Relaxed surfaces of CuP2 (P21/c)

Miller indices refer to the conventional cell with roughly a = 5.8 Å, b = 4.8 Å, c = 7.5 Å, beta = 112.7°. A slab's termination, or an adsorbate's site, needn't be the most stable one. Unless it was free, the lattice is the bulk crystal's, which may come from another functional.

A (100) slab (8 Cu and 16 P atoms), relaxed in r2SCAN:
24
Lattice="4.7927 0 0 0 7.5062 0 0 0 23.2432" pbc="T T F"
Cu 2.383 2.369 7.351
Cu 0.013 6.122 7.351
P 3.757 0.594 7.577
P 3.432 4.348 7.577
P 0.558 1.812 8.464
P 1.838 5.565 8.464
P 4.228 3.445 9.443
P 2.961 7.199 9.443
P 1.358 0.951 10.323
P 1.038 4.704 10.323
Cu 2.588 2.829 10.845
Cu 4.602 6.582 10.845
Cu 0.191 0.924 12.398
Cu 2.205 4.677 12.398
P 3.754 2.802 12.921
P 3.435 6.555 12.921
P 1.832 0.308 13.8
P 0.564 4.061 13.8
P 2.955 1.941 14.779
P 4.234 5.694 14.779
P 1.36 3.159 15.666
P 1.036 6.912 15.666
Cu 4.78 1.384 15.892
Cu 2.409 5.137 15.892

A (11-2) slab (16 Cu and 32 P atoms), relaxed in r2SCAN:
48
Lattice="7.5001 0 0 -0.8371 8.8721 0 0 0 24.3159" pbc="T T F"
P 3.721 0.173 7.199
P 1.821 3.498 7.186
P 4.41 5.941 7.362
Cu 0.933 5.622 7.646
P 4.654 7.997 7.885
Cu -0.754 8.862 7.947
P 0.297 2.236 8.11
Cu 3.592 2.28 8.137
P 5.784 3.105 8.097
P 1.281 7.843 8.091
P 6.288 5.222 8.211
Cu 2.922 4.777 8.757
Cu 5.289 8.017 10.075
Cu 5.041 2.393 10.238
P 0.843 2.416 10.26
P 1.459 8.279 10.269
P 6.424 5.838 10.36
P 2.849 1.524 10.476
P 2.87 5.357 10.957
P 6.8 1.114 11.128
Cu 0.677 4.511 11.111
P 4.882 4.473 11.101
P 3.352 7.48 11.058
Cu -0.316 7.744 11.554
Cu 3.066 1.456 12.761
Cu 2.072 4.689 13.205
P 5.367 4.728 13.215
P 3.45 8.087 13.188
P 6.898 1.72 13.258
P -0.12 3.843 13.359
P -0.1 7.676 13.84
P 1.29 0.921 14.047
P 3.826 3.362 13.956
P 1.907 6.784 14.056
Cu 5.209 6.807 14.078
Cu 4.96 1.183 14.241
Cu -0.173 4.423 15.559
P 3.962 3.979 16.105
P 1.469 1.357 16.225
P 4.466 6.095 16.219
Cu 6.658 6.92 16.179
P 2.453 6.965 16.206
Cu 3.503 0.338 16.369
P 5.596 1.203 16.431
Cu 1.817 3.578 16.67
P 5.84 3.26 16.954
P 7.366 0.156 17.117
P 0.929 5.702 17.13

A (11-2) slab (16 Cu and 32 P atoms), relaxed in r2SCAN:
48
Lattice="7.5001 0 0 -0.8371 8.8721 0 0 0 24.3159" pbc="T T F"
P 3.741 0.175 7.187
P 1.85 3.519 7.177
P 4.472 5.966 7.311
Cu 0.985 5.637 7.683
P 4.674 8.011 7.891
Cu 0.1 0.013 7.955
P 0.33 2.254 8.112
Cu 3.623 2.288 8.096
P 5.815 3.121 8.076
P 1.296 7.86 8.098
P 6.322 5.235 8.218
Cu 3.007 4.782 8.729
Cu 5.295 8.029 10.077
Cu 5.058 2.409 10.207
P 0.866 2.432 10.266
P 1.478 8.299 10.27
P 6.429 5.855 10.364
P 2.873 1.538 10.492
P 2.872 5.362 10.938
P 6.812 1.126 11.115
Cu 0.671 4.521 11.122
P 4.885 4.482 11.095
P 3.361 7.482 11.066
Cu -0.3 7.765 11.54
Cu 3.05 1.435 12.776
Cu 2.079 4.679 13.194
P 5.364 4.718 13.221
P 3.438 8.074 13.201
P 6.888 1.718 13.25
P -0.122 3.838 13.378
P -0.123 7.662 13.824
P 1.272 0.902 14.046
P 3.821 3.345 13.952
P 1.884 6.768 14.05
Cu 5.192 6.791 14.109
Cu 4.955 1.171 14.238
Cu -0.258 4.418 15.587
P 3.928 3.965 16.098
P 1.453 1.34 16.218
P 4.434 6.079 16.24
P 2.42 6.946 16.204
Cu 6.626 6.912 16.22
Cu 3.487 0.315 16.361
P 5.576 1.19 16.425
Cu 1.765 3.563 16.633
P 5.777 3.234 17.005
P 7.346 0.153 17.129
P 0.9 5.681 17.139

A (111) slab (16 Cu and 32 P atoms), relaxed in r2SCAN:
48
Lattice="7.5001 0 0 0.8507 8.865 0 0 0 24.3802" pbc="T T F"
P 5.423 0.212 7.107
P 1.438 0.942 7.342
P 6.516 3.36 7.399
P 0.812 6.182 7.397
Cu 2.337 3.002 8.123
P 6.468 7.165 8.09
Cu 3.528 0.838 8.16
P 6.975 1.334 8.19
Cu 2.333 7.69 8.186
P 4.525 3.78 8.318
Cu 4.509 6.055 8.27
P 0.565 4.376 8.641
P 3.281 6.834 10.055
P 6.875 7.407 10.261
P 3.525 0.968 10.392
Cu 6.812 1.004 10.429
P 5.088 3.973 10.427
Cu 1.385 3.632 10.721
Cu 6.973 5.15 10.705
Cu 1.52 7.943 11.012
P 3.206 4.886 11.095
P 1.513 1.391 11.194
P 4.905 7.841 11.162
P 5.081 2.039 11.503
P 7.707 4.529 12.878
P 3.775 5.177 13.186
P 1.234 7.592 13.219
P 2.082 1.681 13.285
Cu 4.619 7.49 13.368
Cu 5.815 1.418 13.675
Cu 3.903 2.936 13.659
P 7.7 2.594 13.953
P 1.763 5.6 13.988
Cu 5.976 5.564 13.952
P 6.764 8.026 14.119
P 2.858 8.599 14.325
P 4.723 2.191 15.739
Cu 0.78 0.513 16.11
P 0.763 2.788 16.062
P 5.813 5.234 16.19
Cu 1.76 5.73 16.22
Cu 3.806 7.743 16.195
Cu 2.951 3.565 16.257
P 7.171 8.268 16.29
P 4.477 0.386 16.984
P 6.273 3.208 16.981
P 3.851 5.626 17.038
P 7.365 6.356 17.273
